Relaxed structures: amorphous Co75P19B6

A learned potential made each cell by melting and quenching, and DFT then relaxed it at 0 K.

A cell of the glass, with its volume free (6 B, 75 Co and 19 P atoms), relaxed in r2SCAN:
100
Lattice="10.2034 0 0 0 10.2034 0 0 0 10.2034" pbc="T T T"
Co 9.197 7.647 0.049
Co 3.26 2.811 0.298
Co 9.646 1.493 0.426
Co 8 5.537 0.402
P 3.694 0.621 0.473
Co 7.766 3.135 0.464
P 0.532 6.073 0.516
Co 2.716 6.596 0.517
Co 10.001 4.018 0.752
Co 6.94 7.999 0.771
Co 5.713 4.447 1.408
B 3.746 4.954 1.364
Co 5.294 1.637 1.64
Co 4.799 6.862 1.627
Co 0.845 8.084 1.553
Co 8.887 9.596 1.551
Co 1.334 2.246 1.898
P 6.663 9.93 1.879
B 9.458 2.672 2.133
Co 4.416 9.547 2.112
P 6.811 6.234 2.187
P 2.938 7.983 2.221
Co 7.823 1.541 2.293
Co 8.737 7.361 2.461
Co 3.808 3.339 2.693
Co 8.155 4.263 2.669
Co 0.27 5.692 2.701
P 6.302 3.061 2.937
P 1.783 4.038 3.104
Co 2.962 5.868 3.057
Co 2.06 9.893 3.192
Co 10.048 1.009 3.311
P 10.147 8.981 3.333
P 3.816 1.075 3.388
Co 6.285 8.332 3.403
Co 5.922 0.734 3.839
Co 5.167 5.375 3.767
Co 10.141 3.361 3.958
Co 1.59 7.634 4.066
Co 7.414 6.308 4.24
Co 8.249 9.89 4.153
Co 2.039 1.947 4.285
Co 4.031 8.218 4.309
Co 7.893 2.377 4.528
P 9.128 5.203 4.546
Co 5.35 3.017 4.814
Co 3.186 4.136 4.865
Co 9.534 7.476 4.876
Co 1.092 5.422 4.981
Co 3.284 0.032 5.438
P 7.524 8.195 5.445
Co 0.616 9.623 5.472
Co 9.894 1.67 5.658
Co 3.199 6.424 5.698
Co 5.635 6.997 5.668
B 2.421 8.413 5.708
Co 5.781 9.534 5.727
Co 7.19 4.415 5.82
P 6.326 1.478 5.927
P 4.95 4.872 5.952
Co 1.421 3.308 6.125
Co 3.634 2.225 6.376
Co 9.51 4.236 6.485
P 1.696 1.114 6.613
Co 8.248 10.115 6.555
Co 8.21 6.416 6.71
Co 1.033 7.267 6.663
Co 8.075 2.344 7.024
Co 4.063 8.327 6.994
P 1.299 5.194 7.313
Co 5.675 3.235 7.365
Co 3.354 4.438 7.403
Co 6.673 8.303 7.607
Co 1.875 9.335 7.63
Co 9.45 8.385 7.717
Co 5.753 5.84 7.807
Co 6.364 0.65 7.938
Co 10.059 0.804 8.019
Co 7.842 4.492 8.182
Co 2.029 2.481 8.296
Co 3.059 6.64 8.274
B 5.115 9.318 8.303
Co 3.879 0.757 8.384
B 3.977 2.872 8.486
Co 9.807 5.79 8.598
Co 9.818 3.176 8.695
P 7.709 6.893 8.851
P 7.945 1.67 9.094
Co 1.168 7.716 9.177
Co 8.098 9.688 9.316
Co 1.743 4.659 9.44
P 6.213 4.311 9.513
Co 5.105 7.435 9.452
Co 3.318 8.844 9.486
Co 5.553 2.247 9.605
Co 4.183 4.986 9.629
Co 1.718 0.761 9.903
P 0.094 9.556 9.91
B 1.185 2.738 10.118
Co 5.586 9.891 10.093

A cell of the glass, with its volume free (6 B, 75 Co and 19 P atoms), relaxed in r2SCAN:
100
Lattice="10.2027 0 0 0 10.2027 0 0 0 10.2027" pbc="T T T"
Co 3.035 5.101 0.007
Co 0.331 4.799 0.112
Co 5.478 2.037 0.341
Co 0.015 1 0.365
Co 1.802 2.883 0.572
P 2.597 7.167 0.617
Co 0.36 7.127 0.966
Co 6.794 0.082 1.141
Co 3.352 0.949 1.093
Co 5.457 4.453 1.094
Co 9.126 9.205 1.108
Co 1.46 9.435 1.107
B 6.757 6.179 1.161
Co 4.075 8.75 1.205
Co 7.97 4.458 1.277
B 1.506 1.205 1.706
P 3.413 3.887 1.825
Co 6.281 7.997 1.816
P 8.464 1.195 1.996
Co 9.938 2.91 2.009
P 9.848 5.223 2.216
Co 1.856 5.417 2.169
Co 4.314 6.372 2.183
Co 8.46 6.974 2.39
P 5.003 0.164 2.497
P 6.643 3.359 2.621
Co 2.244 7.838 2.706
Co 4.624 2.37 2.812
P 0.107 8.549 2.817
Co 0.145 0.536 2.989
Co 2.087 2.407 3.193
Co 6.545 5.747 3.165
Co 2.692 10.109 3.207
Co 8.163 9.372 3.253
Co 6.789 1.303 3.411
B 6.79 7.796 3.696
Co 4.588 8.394 3.66
Co 8.481 4.232 3.758
Co 3.478 4.519 3.955
Co 0.272 6.768 3.989
Co 0.86 4.428 4.097
P 2.376 6.321 4.246
Co 10.125 2.386 4.483
Co 5.968 3.442 4.686
Co 4.613 0.525 4.779
P 3.87 2.513 4.909
P 5.318 5.548 4.897
Co 6.625 9.409 4.933
Co 8.272 7.4 4.979
Co 10.006 9.031 5.015
Co 1.503 0.65 5.113
Co 8.708 0.693 5.207
Co 2.111 8.37 5.193
Co 9.418 5.458 5.629
P 6.606 1.43 5.684
Co 1.961 3.021 5.781
Co 8.313 3.092 5.844
Co 3.843 6.66 5.808
P 4.373 8.797 5.826
Co 7.204 5.183 5.852
B 0.16 3.828 6.021
Co 1.71 5.464 6.297
Co 6.227 7.584 6.294
Co 4.033 4.185 6.377
Co 10.149 7.39 6.841
Co 8.158 9.002 6.877
B 1.774 1.414 7.001
Co 2.993 9.981 7.01
Co 6.18 3.147 7.125
Co 0.135 10.116 7.173
Co 5.662 10.181 7.163
Co 3.778 1.992 7.261
Co 0.048 2.324 7.273
Co 7.946 1.3 7.519
Co 5.6 5.722 7.481
P 1.67 8.434 7.504
Co 8.057 6.57 7.561
Co 0.009 4.89 7.82
P 3.395 5.666 7.936
Co 4.323 7.922 7.988
Co 8.277 3.756 8.139
Co 2.104 3.676 8.263
B 6.382 7.358 8.415
Co 4.65 3.957 8.81
Co 1.643 6.652 8.812
Co 1.769 1.015 8.967
Co 4.298 0.278 9.098
P 6.486 0.738 9.163
P 9.601 6.498 9.174
Co 8.425 9.882 9.15
Co 0.177 8.737 9.261
P 10.088 2.865 9.382
Co 2.674 8.934 9.408
P 3.522 2.313 9.55
Co 6.97 5.597 9.473
P 6.644 3.525 9.55
Co 5.913 8.847 9.605
Co 8.086 2.06 10.124
Co 5.024 6.705 10.138
Co 7.92 7.641 10.063

A cell of the glass, with its volume free (6 B, 75 Co and 19 P atoms), relaxed in r2SCAN:
100
Lattice="10.1989 0 0 0 10.1989 0 0 0 10.1989" pbc="T T T"
Co 9.938 2.911 0.047
Co 6.143 3.591 0.057
Co 7.807 1.759 0.176
Co 7.929 5.106 0.229
Co 2.15 9.73 0.372
Co 9.8 0.3 0.668
P 4.819 5.179 0.699
Co 2.76 5.987 0.679
P 3.688 0.988 0.83
B 3.231 8.027 0.837
Co 0.857 7.874 0.946
Co 3.77 3.211 1.071
Co 5.822 1.568 1.32
Co 1.502 4.011 1.279
P 7.317 7.211 1.284
Co 1.585 1.693 1.403
B 9.439 4.377 1.378
Co 4.979 7.246 1.533
Co 6.46 9.323 1.54
Co 9.176 6.291 1.904
Co 8.879 8.796 1.951
Co 7.69 3.33 2.11
Co 6.455 5.29 2.116
Co 4.021 9.42 2.111
P 1.093 6.022 2.161
B 10.174 0.944 2.531
Co 8.12 1.028 2.476
Co 9.988 2.968 2.659
Co 1.364 9.594 2.668
B 2.554 3.136 2.784
Co 2.667 7.454 2.843
Co 3.871 5.169 2.913
Co 3.479 1.399 3.029
Co 5.269 3.177 3.143
Co 5.854 0.712 3.418
B 7.502 9.395 3.426
Co 7.706 7.225 3.541
Co 1.519 4.598 3.651
Co 0.14 7.585 3.652
P 5.628 6.336 3.753
Co 5.702 8.525 3.776
Co 9.283 5.01 3.908
Co 1.278 1.741 4.005
Co 9.529 9.916 4.014
P 3.784 9.165 4.32
Co 6.956 4.396 4.355
Co 8.583 2.668 4.612
B 4.525 1.658 4.721
Co 3.241 3.176 4.748
P 7.455 0.782 4.845
Co 1.941 8.415 5.046
Co 4.143 6.961 5.075
P 2.808 5.318 5.215
P 8.846 6.808 5.33
Co 0.486 3.56 5.423
Co 7.642 8.853 5.443
P 0.873 0.127 5.508
Co 2.972 0.609 5.508
Co 6.087 2.555 5.468
Co 5.484 0.087 5.711
Co 6.624 6.389 5.704
Co 0.721 5.962 5.775
Co 9.088 0.635 6.212
Co 10.015 8.466 6.242
Co 4.853 4.593 6.3
Co 8.551 4.781 6.3
Co 3.853 8.705 6.761
Co 4.069 2.201 6.932
P 9.204 2.643 6.897
Co 2.418 3.948 6.954
Co 1.165 1.806 7.083
Co 2.928 6.378 7.23
P 5.135 6.954 7.191
P 1.77 8.331 7.225
Co 8.182 7.208 7.415
Co 6.795 1.23 7.699
Co 6.312 8.874 7.67
P 8.473 9.373 7.675
P 4.799 0.179 7.818
P 5.937 3.275 7.836
Co 0.249 4.113 8.017
Co 0.427 6.724 8.023
Co 6.48 5.433 8.106
Co 2.641 0.154 8.193
P 8.77 5.52 8.536
Co 9.184 1.151 8.576
Co 8.022 3.407 8.554
Co 4.152 4.387 8.767
Co 0.264 9.112 8.849
P 2.035 5.242 8.86
Co 2.246 2.912 9.243
Co 2.355 7.808 9.233
P 1.007 1.092 9.348
Co 4.667 1.857 9.268
Co 4.438 6.736 9.282
Co 6.542 7.517 9.517
Co 7.677 9.693 9.75
Co 8.961 7.5 9.885
Co 4.621 9.316 9.877
Co 0.238 5.525 10.149

A cell of the glass, with its volume free (6 B, 75 Co and 19 P atoms), relaxed in r2SCAN:
100
Lattice="10.1665 0 0 0 10.1665 0 0 0 10.1665" pbc="T T T"
B 0.842 7.286 0.076
P 0.2 0.784 0.172
Co 3.143 7.793 0.15
Co 0.445 3.916 0.284
Co 8.563 2.295 0.507
B 4.383 6.074 0.469
Co 3.847 3.981 0.601
Co 2.014 5.677 0.617
P 4.464 9.577 0.584
Co 9.405 8.27 0.837
Co 6.554 10.152 0.759
Co 5.501 7.654 0.995
Co 2.457 0.251 1.092
P 7.805 6.738 1.144
Co 8.014 4.547 1.158
B 2.995 2.278 1.549
Co 6.386 2.536 1.602
Co 5.749 5.059 1.682
Co 0.803 1.932 1.81
Co 1.481 7.859 1.91
Co 8.913 0.241 1.964
Co 10.051 5.825 2.185
Co 4.577 1.007 2.279
P 9.611 3.544 2.321
Co 2.018 4.056 2.438
Co 3.715 6.231 2.354
Co 7.328 8.532 2.41
Co 3.649 8.74 2.517
P 0.877 9.883 2.547
P 6.814 0.528 2.842
Co 4.362 3.553 2.978
P 5.567 7.495 3.164
Co 7.756 6.212 3.303
Co 9.445 8.214 3.282
Co 6.833 3.924 3.439
Co 2.517 1.523 3.45
Co 8.289 2.002 3.627
P 1.643 6.444 3.557
Co 0.516 2.633 4.142
Co 5.434 9.542 4.086
Co 5.743 1.986 4.158
Co 9.014 4.298 4.314
Co 5.54 5.703 4.32
Co 1.597 8.711 4.327
Co 9.998 0.371 4.372
Co 3.126 5.132 4.46
P 3.377 9.959 4.47
Co 3.886 7.595 4.639
Co 9.834 6.454 4.699
Co 7.844 9.539 4.653
P 2.507 3.149 5.014
B 7.298 5.153 5.113
Co 4.927 3.702 5.625
Co 0.892 4.614 5.593
Co 3.837 1.617 5.689
Co 7.489 7.135 5.66
Co 1.638 0.707 5.766
P 8.334 1.157 5.816
Co 7.298 3.158 5.795
Co 9.805 8.559 5.829
Co 1.969 6.901 5.86
P 6.145 8.826 5.921
P 4.471 6.091 6.198
Co 6.165 0.884 6.297
Co 9.684 2.832 6.415
Co 4.151 9.408 6.517
Co 8.734 5.133 6.558
Co 2.839 4.915 6.91
P 0.145 6.588 6.961
Co 6.277 5.093 7.137
Co 1.882 2.779 7.164
Co 1.624 8.883 7.203
Co 9.761 0.305 7.277
Co 7.778 9.116 7.303
B 6.204 3.097 7.494
Co 5.635 7.5 7.53
P 4.497 1.259 7.724
P 7.758 6.718 7.894
P 1.625 0.813 8.002
Co 7.729 1.8 7.977
Co 0.433 4.557 7.992
P 3.488 7.958 8.101
Co 4.28 3.369 8.162
Co 1.674 6.698 8.503
Co 9.598 8.022 8.46
Co 5.989 10.03 8.633
Co 10.057 2.277 8.708
Co 8.355 4.082 8.651
Co 4.147 5.894 8.747
Co 3.358 9.982 8.901
P 2.368 4.327 9.007
Co 8.553 0.043 9.445
Co 6.276 3.486 9.543
Co 6.485 5.896 9.59
Co 7.323 8.193 9.588
Co 1.136 9.162 9.574
Co 2.251 2.21 9.722
B 6.824 1.552 9.771
Co 9.486 5.972 9.818
Co 4.702 1.643 10.083
